Relaxed point defects in ZnAlPSe (R3m)

Each is one defect in a periodic cell, named by the atoms that it adds and removes. Nearby atoms may have rearranged, and its site needn't be the most stable one. Unless it was free, the lattice is the bulk crystal's, which may come from another functional.

One interstitial P atom (Al12P13Se12Zn12, charge +1), loosely relaxed in r2SCAN+rVV10:
49
Lattice="-7.8244 2.2587 -6.4269 -1.9561 -7.9055 -6.4269 -9.7805 1.1294 6.4269" pbc="T T T"
P -9.735 -5.575 -10.538
Al -9.692 -3.328 -9.806
Se -3.889 -6.837 -7.388
Se -9.794 -3.316 -7.38
Se -7.788 0.017 -7.395
Se -5.882 -3.396 -7.312
Se -13.686 -3.328 -7.298
Zn -9.813 -1.054 -6.464
Zn -19.506 -4.519 -6.426
Zn -15.636 -4.517 -6.388
Zn -11.714 -4.489 -6.418
Zn -7.872 -4.445 -6.379
Zn -13.931 -1.173 -6.193
P -3.829 -4.438 -4.172
P -15.6 -4.552 -4.066
P -11.703 -4.534 -4.101
P -7.826 -4.425 -4.062
P -17.478 -1.159 -4.11
P -9.85 -1.051 -4.118
P -6.054 -1.017 -4.104
P -11.637 2.407 -4.008
P -13.705 -1.11 -3.923
Al -13.644 -5.688 -3.398
Al -9.731 -5.622 -3.37
Al -11.734 -2.271 -3.402
Al -7.961 -2.181 -3.362
Al -9.709 1.206 -3.395
Al -5.876 -5.5 -3.283
P -2.487 -2.774 -3.273
Al -15.603 -2.306 -3.304
Al -13.558 1.188 -3.327
Al -5.861 1.225 -3.345
Al -4.573 -2.166 -2.836
Se -9.74 -5.654 -0.95
Se -11.704 -2.317 -0.977
Se -9.69 1.189 -0.982
Se -7.872 -2.205 -0.928
Se -13.639 1.136 -0.898
Se -5.862 1.218 -0.927
Se -4.165 -2.186 -0.52
Zn -11.63 -0.034 -0.214
Zn -13.687 -3.408 -0.088
Zn -9.764 -3.422 0.012
Zn -15.616 -0.005 -0.01
Zn -7.781 0.038 0.029
Zn -3.936 0.168 0.113
P -11.356 0.015 2.08
P -7.635 0.044 2.339
Al -9.511 -1.154 3.006

One interstitial P atom (Al12P13Se12Zn12, charge +3), loosely relaxed in r2SCAN+rVV10:
49
Lattice="-7.8244 2.2587 -6.4269 -1.9561 -7.9055 -6.4269 -9.7805 1.1294 6.4269" pbc="T T T"
P -9.772 -5.644 -10.529
Al -9.74 -3.402 -9.736
Se -5.879 -3.396 -7.455
Se -3.878 -6.777 -7.369
Se -13.692 -3.447 -7.393
Se -7.802 0.022 -7.371
Se -9.777 -3.387 -7.341
Zn -7.779 -4.496 -6.491
Zn -9.757 -1.112 -6.505
Zn -15.671 -4.576 -6.43
Zn -19.531 -4.508 -6.425
Zn -11.719 -4.545 -6.41
P -9.93 -1.058 -4.19
P -11.745 2.087 -4.189
P -15.643 -4.578 -4.116
P -11.682 -4.487 -4.099
P -7.73 -4.465 -4.13
P -4 -4.47 -4.147
P -13.763 -1.171 -4.142
P -5.866 -1.234 -4.147
P -17.653 -1.097 -4.116
Al -15.718 -2.301 -3.457
Al -5.878 -5.954 -3.375
Al -13.637 -5.59 -3.37
Al -11.811 -2.253 -3.391
Al -8.093 -2.118 -3.372
Al -3.641 -2.105 -3.423
Al -13.722 1.06 -3.39
Al -9.747 1.145 -3.375
Al -9.791 -5.655 -3.3
Al -5.86 1.166 -3.311
P -5.857 -3.386 -3.076
Se -3.901 -2.255 -1.027
Se -11.757 -2.245 -0.967
Se -7.871 -2.227 -0.963
Se -13.688 1.106 -0.966
Se -9.764 1.141 -0.976
Se -9.75 -5.63 -0.916
Se -5.866 1.126 -0.916
Zn -13.736 -3.37 -0.097
Zn -15.648 -0.051 -0.096
Zn -11.716 0.011 -0.074
Zn -3.887 0.008 -0.077
Zn -9.842 -3.378 -0.004
Zn -5.9 -3.409 -0.02
Zn -7.841 0.032 0.02
P -11.573 0.094 2.245
P -7.77 0.028 2.33
Al -9.704 -1.112 3.055

One interstitial P atom (Al12P13Se12Zn12, charge -1), relaxed in r2SCAN+rVV10:
49
Lattice="-7.8244 2.2587 -6.4269 -1.9561 -7.9055 -6.4269 -9.7805 1.1294 6.4269" pbc="T T T"
P -9.751 -5.734 -10.472
Al -9.827 -3.46 -9.758
Se -3.872 -6.806 -7.365
Se -5.888 -3.494 -7.39
Se -7.879 -0.038 -7.394
Se -9.803 -3.45 -7.325
Se -13.685 -3.409 -7.341
Zn -15.643 -4.58 -6.38
Zn -11.757 -4.583 -6.388
Zn -3.935 -4.566 -6.363
Zn -13.662 -1.134 -6.428
Zn -7.827 2.185 -6.365
Zn -7.854 -4.545 -6.34
Zn -9.776 -1.211 -6.347
P -5.121 -0.736 -4.843
P -11.741 -4.565 -4.064
P -15.615 -4.503 -4.06
P -13.711 -1.136 -4.096
P -11.642 2.268 -4.127
P -7.887 -4.638 -4.027
P -3.932 -4.514 -4.045
P -17.657 -1.207 -3.992
P -9.875 -1.193 -4.032
Al -13.589 1.144 -3.496
Al -9.825 -5.761 -3.357
Al -13.685 -5.689 -3.379
Al -15.64 -2.283 -3.387
Al -11.816 -2.309 -3.355
Al -3.956 -2.213 -3.394
Al -5.813 1.006 -3.392
Al -5.862 -5.662 -3.343
Al -9.752 1.071 -3.344
Al -8.132 -2.482 -3.174
P -6.199 -1.365 -3.057
Se -13.543 1.164 -1.12
Se -9.795 -5.737 -0.917
Se -11.778 -2.309 -0.913
Se -3.818 -2.307 -0.886
Se -9.749 1.068 -0.915
Se -5.819 1.164 -0.886
Se -7.973 -2.398 -0.73
Zn -15.623 -0.038 -0.471
Zn -7.764 -0.053 -0.009
Zn -11.741 -0.044 0.042
Zn -3.875 -0.027 -0.014
Zn -9.92 -3.524 0.138
P -7.8 -0.083 2.326
P -11.67 -0.047 2.365
Al -9.758 -1.179 3.037

One interstitial P atom (Al12P13Se12Zn12, charge -3), loosely relaxed in r2SCAN+rVV10:
49
Lattice="-7.8244 2.2587 -6.4269 -1.9561 -7.9055 -6.4269 -9.7805 1.1294 6.4269" pbc="T T T"
P -9.814 -5.686 -10.455
Al -9.523 -3.483 -9.698
Se -3.956 -6.731 -7.375
Se -13.661 -3.383 -7.45
Se -7.811 -0.078 -7.379
Se -7.806 -6.665 -7.267
Se -9.637 -3.47 -7.256
Zn -15.644 -4.551 -6.546
Zn -11.726 -4.502 -6.455
Zn -9.812 -1.158 -6.433
Zn -4.041 -4.421 -6.261
Zn -5.838 -1.307 -6.316
Zn -7.974 2.162 -6.338
Zn -7.893 -4.597 -5.921
P -6.028 -3.535 -4.968
P -13.504 -1.03 -4.28
P -15.637 -4.44 -4.227
P -17.52 -1.17 -4.236
P -11.875 -4.547 -4.116
P -9.684 -1.188 -4.104
P -11.721 2.341 -4.101
P -5.801 -0.817 -3.961
P -3.571 -4.656 -3.916
Al -15.451 -2.15 -3.697
P -8.228 -4.772 -3.625
Al -7.631 -2.412 -3.559
Al -4.015 -2.346 -3.597
Al -5.876 -5.444 -3.538
Al -13.808 -5.664 -3.406
Al -11.672 -2.273 -3.436
Al -9.806 1.094 -3.389
Al -13.664 1.178 -3.438
Al -5.81 1.348 -3.287
Al -10.125 -5.853 -3.247
Se -15.536 -2.199 -1.41
Se -3.85 -2.237 -1.08
Se -11.771 -2.265 -1.004
Se -7.796 -2.265 -1.037
Se -13.698 1.09 -1.008
Se -9.768 1.119 -0.954
Se -9.945 -5.761 -0.827
Zn -5.787 -3.353 -0.158
Zn -9.802 -3.394 -0.128
Zn -11.727 -0.008 -0.027
Zn -7.796 -0.038 -0.028
Zn -3.918 -0.038 -0.001
P -7.91 -0.119 2.31
P -11.767 -0.027 2.294
Al -9.846 -1.234 3.018

One interstitial P atom (Al12P13Se12Zn12, charge +2, atomic moments summing to 0.5 μB), relaxed in r2SCAN+rVV10:
49
Lattice="-7.8244 2.2587 -6.4269 -1.9561 -7.9055 -6.4269 -9.7805 1.1294 6.4269" pbc="T T T"
P -9.757 -5.609 -10.536
Al -9.679 -3.398 -9.775
Se -9.794 -3.344 -7.361
Se -7.799 0.045 -7.388
Se -3.892 -6.777 -7.333
Se -5.88 -3.367 -7.33
Se -13.67 -3.335 -7.294
Zn -19.505 -4.486 -6.426
Zn -15.629 -4.504 -6.385
Zn -11.721 -4.512 -6.396
Zn -7.845 -4.456 -6.381
Zn -9.776 -1.09 -6.436
Zn -13.856 -1.138 -6.267
P -15.612 -4.527 -4.065
P -11.72 -4.537 -4.081
P -7.808 -4.43 -4.063
P -3.853 -4.42 -4.145
P -17.507 -1.138 -4.112
P -9.847 -1.069 -4.113
P -6.041 -1 -4.13
P -13.693 -1.084 -3.986
P -11.656 2.362 -4.031
Al -9.736 -5.599 -3.352
Al -11.747 -2.266 -3.399
Al -7.942 -2.184 -3.364
Al -9.734 1.177 -3.37
Al -13.668 -5.634 -3.324
Al -5.913 -5.576 -3.261
Al -15.591 -2.277 -3.32
Al -13.591 1.191 -3.333
Al -5.855 1.228 -3.331
P -2.334 -2.917 -3.211
Al -4.585 -2.288 -2.988
Se -11.699 -2.286 -0.971
Se -9.726 1.172 -0.953
Se -9.733 -5.635 -0.934
Se -7.844 -2.2 -0.934
Se -13.659 1.158 -0.907
Se -5.86 1.211 -0.924
Se -4.073 -2.182 -0.683
Zn -11.681 -0.021 -0.169
Zn -13.682 -3.336 -0.08
Zn -9.757 -3.392 -0.004
Zn -15.626 0.018 -0.032
Zn -7.79 0.044 0.009
Zn -3.937 0.151 0.091
P -11.482 0.005 2.162
P -7.662 0.075 2.32
Al -9.5 -1.125 3.034

One interstitial P atom (Al12P13Se12Zn12, charge -2, atomic moments summing to 0.5 μB), relaxed in r2SCAN+rVV10:
49
Lattice="-7.8244 2.2587 -6.4269 -1.9561 -7.9055 -6.4269 -9.7805 1.1294 6.4269" pbc="T T T"
P -9.803 -5.678 -10.453
Al -9.612 -3.432 -9.771
Se -13.661 -3.347 -7.459
Se -3.93 -6.742 -7.379
Se -7.8 -0.058 -7.384
Se -9.729 -3.45 -7.32
Zn -15.635 -4.485 -6.521
Zn -11.775 -4.507 -6.458
Zn -3.926 -4.444 -6.379
Zn -9.762 -1.171 -6.426
Zn -7.945 2.169 -6.332
Zn -8.256 -4.789 -5.906
P -6.417 -3.739 -5.073
P -15.637 -4.437 -4.188
P -17.512 -1.182 -4.19
P -13.504 -1.037 -4.247
P -11.864 -4.525 -4.122
P -9.678 -1.174 -4.109
P -11.706 2.339 -4.108
P -3.676 -4.549 -4.031
P -5.76 -0.946 -4.041
Al -15.44 -2.154 -3.601
Al -5.885 -5.477 -3.54
P -8.234 -4.773 -3.523
Al -7.665 -2.394 -3.549
Al -3.866 -2.254 -3.457
Al -13.781 -5.636 -3.399
Al -11.651 -2.265 -3.424
Al -9.795 1.1 -3.386
Al -13.641 1.181 -3.427
Al -10.146 -5.875 -3.287
Al -5.809 1.262 -3.348
Se -15.418 -2.132 -1.274
Se -11.68 -2.26 -0.994
Se -7.763 -2.283 -1.038
Se -3.812 -2.217 -1.016
Se -9.763 1.122 -0.953
Se -13.647 1.157 -0.998
Se -5.878 1.171 -0.895
Se -9.938 -5.758 -0.843
Zn -9.736 -3.421 -0.095
Zn -5.765 -3.342 -0.124
Zn -15.579 -0.053 0.035
Zn -7.818 -0.074 -0.037
Zn -11.718 -0.004 -0.024
Zn -3.914 0.015 0.001
P -7.88 -0.133 2.299
P -11.693 0.011 2.302
Al -9.803 -1.234 3.023

One interstitial Zn atom (Al12P12Se12Zn13, charge +2), relaxed in r2SCAN+rVV10:
49
Lattice="-7.8244 2.2587 -6.4269 -1.9561 -7.9055 -6.4269 -9.7805 1.1294 6.4269" pbc="T T T"
P -9.793 -5.653 -10.492
Al -9.77 -3.395 -9.802
Se -3.919 -6.7 -7.362
Se -13.678 -3.395 -7.357
Se -9.781 -3.416 -7.378
Se -5.891 -3.404 -7.362
Se -7.775 -0.044 -7.362
Zn -19.473 -4.473 -6.361
Zn -15.653 -4.497 -6.424
Zn -11.735 -4.517 -6.402
Zn -7.848 -4.531 -6.392
Zn -9.787 -1.253 -6.341
Zn -13.849 -1.222 -6.328
P -15.676 -4.496 -4.105
P -11.718 -4.501 -4.086
P -7.827 -4.52 -4.081
P -3.917 -4.543 -4.058
P -17.603 -1.16 -4.102
P -5.898 -1.117 -4.063
P -13.691 -1.126 -4.042
P -9.778 -1.127 -4.047
P -11.733 2.26 -4.047
Al -9.775 -5.643 -3.385
Al -5.889 -5.644 -3.36
Al -13.699 -5.545 -3.45
Al -15.643 -2.252 -3.37
Al -11.732 -2.253 -3.369
Al -7.834 -2.278 -3.362
Al -3.989 -2.299 -3.404
Al -13.688 1.134 -3.368
Al -9.782 1.129 -3.352
Al -5.87 1.144 -3.375
Zn -1.936 -1.101 -1.69
Se -9.765 -5.635 -0.962
Se -5.886 1.143 -0.951
Se -11.72 -2.258 -0.926
Se -7.822 -2.25 -0.932
Se -3.944 -2.278 -0.913
Se -13.69 1.146 -0.926
Se -9.756 1.137 -0.913
Zn -11.72 0.015 -0.084
Zn -9.768 -3.397 0.007
Zn -7.812 -0.009 0.022
Zn -13.693 -3.215 0.085
Zn -15.512 -0.086 0.077
Zn -4.009 0.06 0.084
P -7.803 0.009 2.338
P -11.744 -0.003 2.353
Al -9.7 -1.181 2.981

One interstitial Al atom (Al13P12Se12Zn12, charge +3), relaxed in r2SCAN+rVV10:
49
Lattice="-7.8244 2.2587 -6.4269 -1.9561 -7.9055 -6.4269 -9.7805 1.1294 6.4269" pbc="T T T"
P -9.788 -5.649 -10.492
Al -9.763 -3.389 -9.824
Se -3.908 -6.778 -7.401
Se -13.662 -3.389 -7.382
Se -9.775 -3.425 -7.406
Se -5.906 -3.409 -7.393
Se -7.828 -0.001 -7.4
Zn -15.631 -4.491 -6.449
Zn -11.73 -4.52 -6.433
Zn -7.851 -4.535 -6.404
Zn -19.399 -4.428 -6.338
Zn -13.907 -1.256 -6.323
Zn -9.794 -1.309 -6.322
P -3.921 -4.563 -4.094
P -15.676 -4.49 -4.134
P -11.707 -4.497 -4.12
P -7.826 -4.518 -4.102
P -17.596 -1.165 -4.131
P -13.682 -1.122 -4.056
P -5.916 -1.11 -4.092
P -9.782 -1.123 -4.048
P -11.734 2.256 -4.048
Al -13.692 -5.513 -3.507
Al -4.025 -2.321 -3.473
Al -9.771 -5.64 -3.41
Al -5.898 -5.646 -3.381
Al -11.732 -2.258 -3.387
Al -7.841 -2.285 -3.383
Al -15.633 -2.249 -3.398
Al -13.691 1.134 -3.386
Al -9.78 1.132 -3.364
Al -5.861 1.149 -3.398
Al -1.957 -1.13 -1.723
Se -9.737 -5.621 -0.988
Se -3.903 -2.252 -0.961
Se -7.807 -2.238 -0.958
Se -5.894 1.151 -0.98
Se -11.722 -2.285 -0.943
Se -13.704 1.149 -0.941
Se -9.765 1.131 -0.925
Zn -11.732 -0.004 -0.153
Zn -9.745 -3.386 -0.019
Zn -7.814 -0.005 -0.006
Zn -13.712 -3.192 0.059
Zn -15.488 -0.115 0.062
Zn -4.067 0.082 0.104
P -7.792 0.019 2.307
P -11.742 -0.004 2.36
Al -9.663 -1.194 2.922

One interstitial Al atom (Al13P12Se12Zn12, charge +2, atomic moments summing to 0.4 μB), relaxed in r2SCAN+rVV10:
49
Lattice="-7.8244 2.2587 -6.4269 -1.9561 -7.9055 -6.4269 -9.7805 1.1294 6.4269" pbc="T T T"
P -9.771 -5.642 -10.509
Al -9.769 -3.384 -9.823
Se -3.894 -6.736 -7.388
Se -13.688 -3.401 -7.381
Se -9.777 -3.41 -7.402
Se -5.915 -3.417 -7.38
Se -7.767 -0.006 -7.382
Zn -15.637 -4.511 -6.439
Zn -11.739 -4.507 -6.448
Zn -7.859 -4.536 -6.398
Zn -19.409 -4.433 -6.363
Zn -9.791 -1.266 -6.346
Zn -13.881 -1.235 -6.339
P -3.927 -4.556 -4.082
P -15.669 -4.503 -4.123
P -11.707 -4.495 -4.129
P -7.829 -4.522 -4.095
P -17.6 -1.155 -4.121
P -13.705 -1.136 -4.055
P -9.787 -1.124 -4.063
P -5.908 -1.127 -4.082
P -11.733 2.249 -4.065
Al -13.679 -5.538 -3.498
Al -5.894 -5.656 -3.379
Al -9.776 -5.645 -3.408
Al -15.646 -2.259 -3.387
Al -11.743 -2.254 -3.388
Al -7.845 -2.279 -3.379
Al -3.996 -2.308 -3.444
Al -13.689 1.121 -3.388
Al -9.765 1.137 -3.387
Al -5.86 1.134 -3.4
Al -1.974 -1.148 -1.699
Se -9.734 -5.618 -0.983
Se -7.838 -2.251 -0.955
Se -13.686 1.14 -0.952
Se -5.889 1.145 -0.978
Se -9.726 1.155 -0.965
Se -11.728 -2.255 -0.949
Se -3.998 -2.307 -0.913
Zn -11.682 0.038 -0.118
Zn -9.775 -3.379 -0.01
Zn -7.811 -0.014 -0.017
Zn -13.701 -3.21 0.055
Zn -15.494 -0.098 0.055
Zn -4.045 0.06 0.079
P -11.74 -0.004 2.325
P -7.789 0.012 2.3
Al -9.677 -1.174 2.935

Se in place of one Al atom (Al11P12Se13Zn12, charge +1), relaxed in r2SCAN+rVV10:
48
Lattice="-7.8244 2.2587 -6.4269 -1.9561 -7.9055 -6.4269 -9.7805 1.1294 6.4269" pbc="T T T"
P -9.789 -5.654 -10.427
Al -9.776 -3.37 -9.819
Se -13.732 -3.389 -7.398
Se -9.781 -3.357 -7.393
Se -5.835 -3.379 -7.388
Se -3.883 -6.794 -7.349
Se -7.818 0.032 -7.346
Zn -11.744 -4.513 -6.558
Zn -7.814 -4.52 -6.581
Zn -15.628 -4.551 -6.352
Zn -3.909 -4.535 -6.429
Zn -9.783 -1.11 -6.435
Zn -5.877 -1.135 -6.432
Zn -7.862 2.237 -6.301
P -7.754 -4.481 -4.261
P -11.789 -4.495 -4.223
P -3.922 -4.518 -4.108
P -13.695 -1.133 -4.112
P -9.777 -1.119 -4.111
P -5.874 -1.142 -4.109
P -11.724 2.251 -4.107
P -15.596 -4.529 -4.043
P -17.586 -1.083 -4.048
Al -5.85 -5.675 -3.393
Se -9.763 -5.638 -3.45
Al -15.641 -2.256 -3.382
Al -3.925 -2.267 -3.386
Al -11.71 -2.222 -3.37
Al -7.838 -2.234 -3.392
Al -13.647 1.129 -3.368
Al -9.783 1.125 -3.356
Al -5.849 1.119 -3.393
Al -13.68 -5.696 -3.336
Se -11.729 -2.279 -0.951
Se -7.835 -2.293 -0.968
Se -3.916 -2.266 -0.96
Se -5.835 1.103 -0.967
Se -13.701 1.135 -0.949
Se -9.82 1.107 -0.939
Se -9.795 -5.663 -0.595
Zn -7.823 -0.006 -0.13
Zn -5.864 -3.394 -0.015
Zn -11.772 -0.03 0.005
Zn -3.893 -0.022 -0.003
Zn -9.788 -3.363 0.069
P -7.829 -0.06 2.205
P -11.752 -0.014 2.327
Al -9.812 -1.099 3.093

Se in place of one Al atom (Al11P12Se13Zn12, charge +2, atomic moments summing to 0.6 μB), relaxed in r2SCAN+rVV10:
48
Lattice="-7.8244 2.2587 -6.4269 -1.9561 -7.9055 -6.4269 -9.7805 1.1294 6.4269" pbc="T T T"
P -9.76 -5.638 -10.481
Al -9.792 -3.366 -9.824
Se -3.89 -6.782 -7.362
Se -13.711 -3.385 -7.374
Se -9.781 -3.354 -7.397
Se -5.855 -3.388 -7.369
Se -7.811 0.01 -7.364
Zn -7.84 -4.531 -6.564
Zn -11.72 -4.522 -6.549
Zn -15.591 -4.572 -6.374
Zn -3.923 -4.533 -6.424
Zn -13.668 -1.128 -6.434
Zn -9.784 -1.109 -6.441
Zn -5.88 -1.145 -6.423
Zn -7.876 2.219 -6.363
P -11.767 -4.49 -4.198
P -7.799 -4.505 -4.213
P -15.614 -4.524 -4.063
P -3.947 -4.516 -4.106
P -5.884 -1.164 -4.105
P -17.592 -1.1 -4.067
P -13.709 -1.141 -4.108
P -9.779 -1.108 -4.118
P -11.715 2.245 -4.113
Al -5.846 -5.7 -3.365
Se -9.775 -5.645 -3.449
Al -15.652 -2.262 -3.363
Al -3.927 -2.269 -3.379
Al -11.705 -2.191 -3.351
Al -7.859 -2.216 -3.364
Al -9.759 1.138 -3.376
Al -5.852 1.104 -3.396
Al -13.696 -5.703 -3.342
Al -13.617 1.12 -3.35
Se -3.909 -2.261 -0.958
Se -5.835 1.104 -0.968
Se -11.746 -2.272 -0.944
Se -7.819 -2.284 -0.945
Se -13.703 1.12 -0.943
Se -9.806 1.112 -0.95
Se -9.771 -5.646 -0.636
Zn -7.819 0.01 -0.124
Zn -9.791 -3.315 0.049
Zn -11.759 -0.019 0.002
Zn -3.893 -0.021 -0.008
P -7.813 -0.043 2.228
P -11.753 -0.013 2.32
Al -9.827 -1.108 3.083

P in place of one Zn atom (Al12P13Se12Zn11, charge +3), relaxed in r2SCAN+rVV10:
48
Lattice="-7.8244 2.2587 -6.4269 -1.9561 -7.9055 -6.4269 -9.7805 1.1294 6.4269" pbc="T T T"
P -9.775 -5.645 -10.693
Al -9.793 -3.296 -9.847
Se -13.734 -3.387 -7.365
Se -9.771 -3.4 -7.425
Se -3.812 -6.823 -7.293
Se -5.899 -3.403 -7.345
Se -7.81 0.114 -7.293
Zn -11.753 -4.507 -6.459
Zn -7.867 -4.54 -6.385
Zn -9.892 -1.175 -6.402
Zn -13.711 -1.141 -6.409
Zn -15.563 -4.607 -6.34
P -11.735 -4.504 -4.125
P -7.849 -4.532 -4.057
P -3.95 -4.515 -4.077
P -9.781 -1.156 -4.107
P -5.884 -1.163 -4.076
P -13.692 -1.127 -4.092
P -11.761 2.272 -4.109
P -15.613 -4.513 -4.028
P -17.585 -1.102 -4.031
Al -13.633 -5.674 -3.466
Al -9.816 -5.667 -3.478
Al -5.895 -5.655 -3.365
Al -11.746 -2.253 -3.401
Al -7.845 -2.278 -3.363
Al -3.911 -2.258 -3.39
Al -15.617 -2.239 -3.354
Al -13.692 1.12 -3.396
Al -9.859 1.085 -3.444
Al -5.794 1.072 -3.421
Se -3.927 -2.27 -0.97
Se -11.738 -2.247 -0.968
Se -13.675 1.127 -0.963
Se -5.873 1.148 -1
Se -9.719 1.159 -1.021
Se -9.871 -5.699 -0.852
Se -7.847 -2.298 -0.936
Zn -11.682 0.026 -0.05
Zn -4.018 -0.078 0.023
Zn -7.815 -0.023 -0.03
Zn -13.673 -3.263 0.058
Zn -9.825 -3.27 0.082
Zn -15.523 -0.044 0.06
P -11.746 -0.006 2.293
P -7.811 -0.005 2.304
Al -9.774 -1.066 2.958
P -9.777 1.135 6.373

Zn in place of one Se atom (Al12P12Se11Zn13, charge +4), relaxed in r2SCAN+rVV10:
48
Lattice="-7.8244 2.2587 -6.4269 -1.9561 -7.9055 -6.4269 -9.7805 1.1294 6.4269" pbc="T T T"
P -9.765 -5.629 -10.424
Al -9.823 -3.356 -9.801
Se -3.886 -6.701 -7.38
Se -9.759 -3.364 -7.372
Se -5.85 -3.383 -7.381
Se -13.691 -3.311 -7.401
Se -7.842 0.016 -7.367
Zn -7.805 -4.471 -6.438
Zn -3.936 -4.483 -6.364
Zn -11.74 -4.437 -6.443
Zn -13.631 -1.088 -6.395
Zn -9.995 -1.222 -6.326
Zn -5.87 -1.247 -6.318
Zn -15.206 -4.655 -6.213
Zn -8.249 2.115 -6.192
P -11.788 -4.463 -4.098
P -7.792 -4.489 -4.095
P -3.928 -4.495 -4.072
P -17.613 -1.16 -4.066
P -13.676 -1.136 -4.095
P -9.77 -1.087 -4.057
P -11.682 2.293 -4.129
P -15.661 -4.495 -4.021
P -5.884 -1.12 -4.043
Al -9.792 -5.563 -3.925
Al -13.561 1.109 -3.506
Al -13.694 -5.637 -3.363
Al -5.853 -5.648 -3.407
Al -3.943 -2.263 -3.367
Al -15.62 -2.225 -3.376
Al -11.703 -2.209 -3.385
Al -7.843 -2.235 -3.39
Al -5.862 1.119 -3.36
Al -9.778 1.155 -3.34
Zn -15.659 2.171 -1.812
Se -11.77 -2.272 -0.964
Se -13.674 1.153 -0.973
Se -7.8 -2.312 -0.942
Se -3.899 -2.203 -0.95
Se -9.792 1.185 -0.907
Se -5.839 1.17 -0.927
Zn -7.805 -0.006 -0.241
Zn -3.889 0.038 -0.016
Zn -9.798 -2.998 0.139
Zn -11.58 -0.097 0.065
P -11.799 0.035 2.337
P -7.837 -0.019 2.303
Al -9.913 -1.162 2.972

Zn in place of one Se atom (Al12P12Se11Zn13, charge -2), relaxed in r2SCAN+rVV10:
48
Lattice="-7.8244 2.2587 -6.4269 -1.9561 -7.9055 -6.4269 -9.7805 1.1294 6.4269" pbc="T T T"
P -9.741 -5.657 -10.333
Al -9.771 -3.374 -9.734
Se -13.953 -3.49 -7.422
Se -5.848 -3.416 -7.449
Se -3.678 -6.881 -7.303
Se -9.842 -3.346 -7.327
Se -7.771 0.191 -7.304
Zn -7.825 -4.556 -6.606
Zn -3.925 -4.6 -6.466
Zn -11.92 -4.479 -6.506
Zn -5.92 -1.163 -6.467
Zn -9.695 -1.053 -6.452
Zn -16.221 -4.808 -6.275
Zn -18.781 -4.03 -6.033
P -7.756 -4.512 -4.316
P -11.754 -4.53 -4.2
P -13.693 -1.164 -4.177
P -3.912 -4.555 -4.111
P -5.873 -1.162 -4.11
P -9.774 -1.142 -4.115
P -11.718 2.221 -4.113
P -15.599 -4.597 -4.006
P -17.616 -1.103 -4.019
Al -9.709 -5.638 -3.618
Al -5.898 -5.667 -3.416
Al -15.646 -2.292 -3.445
Al -11.74 -2.294 -3.425
Al -7.83 -2.327 -3.419
Al -3.904 -2.288 -3.407
Al -13.7 1.094 -3.427
Al -9.775 1.1 -3.368
Al -13.625 -5.676 -3.305
Al -5.824 1.078 -3.306
Zn -9.536 -5.564 -1.314
Se -8.013 -2.486 -0.994
Se -3.937 -2.31 -0.971
Se -11.802 -2.214 -0.984
Se -13.668 1.001 -0.986
Se -5.83 0.996 -0.898
Se -9.757 1.111 -0.941
Zn -5.954 -3.478 -0.085
Zn -7.855 -0.228 -0.078
Zn -11.712 -0.007 0.023
Zn -3.767 -0.026 -0.021
Zn -10.247 -3.757 0.116
P -7.819 -0.057 2.227
P -11.714 -0.026 2.353
Al -9.739 -1.119 3.128

Zn in place of one Se atom (Al12P12Se11Zn13, charge -4), loosely relaxed in r2SCAN+rVV10:
48
Lattice="-7.8244 2.2587 -6.4269 -1.9561 -7.9055 -6.4269 -9.7805 1.1294 6.4269" pbc="T T T"
P -9.853 -5.673 -10.367
Al -9.75 -3.388 -9.781
Se -13.55 -3.409 -7.427
Se -7.943 0.065 -7.399
Se -3.875 -6.856 -7.313
Se -9.734 -3.419 -7.349
Se -5.748 -3.278 -7.339
Zn -7.696 -4.496 -6.497
Zn -9.817 -1.136 -6.465
Zn -11.69 -4.604 -6.438
Zn -19.271 -4.205 -6.224
Zn -15.736 -3.716 -6.095
P -7.803 -4.518 -4.195
P -11.731 -4.555 -4.133
P -3.898 -4.533 -4.118
P -17.613 -1.179 -4.133
P -13.698 -1.141 -4.1
P -9.811 -1.145 -4.119
P -5.878 -1.095 -4.146
P -11.775 2.242 -4.095
P -15.573 -4.532 -3.905
Al -9.75 -5.684 -3.355
Al -5.874 -5.639 -3.407
Al -7.814 -2.271 -3.428
Al -3.916 -2.25 -3.432
Al -13.773 1.141 -3.367
Al -5.861 1.159 -3.394
Al -13.638 -5.713 -3.335
Al -11.75 -2.31 -3.334
Al -15.665 -2.24 -3.343
Al -9.841 1.097 -3.321
Zn -9.583 -6.551 -1.187
Se -7.923 -2.372 -1.046
Se -3.979 -2.271 -0.981
Se -5.864 1.116 -0.954
Se -13.786 1.417 -0.959
Se -11.53 -2.474 -0.931
Se -9.868 1.039 -0.915
Zn -11.995 -0.148 -0.2
Zn -9.832 -4.395 -0.129
Zn -7.864 -0.157 -0.132
Zn -15.69 0.19 -0.067
Zn -13.582 -3.419 -0.049
Zn -5.977 -3.422 -0.032
Zn -3.908 -0.014 -0.004
P -7.873 -0.06 2.164
P -11.761 -0.031 2.241
Al -9.808 -1.189 2.99
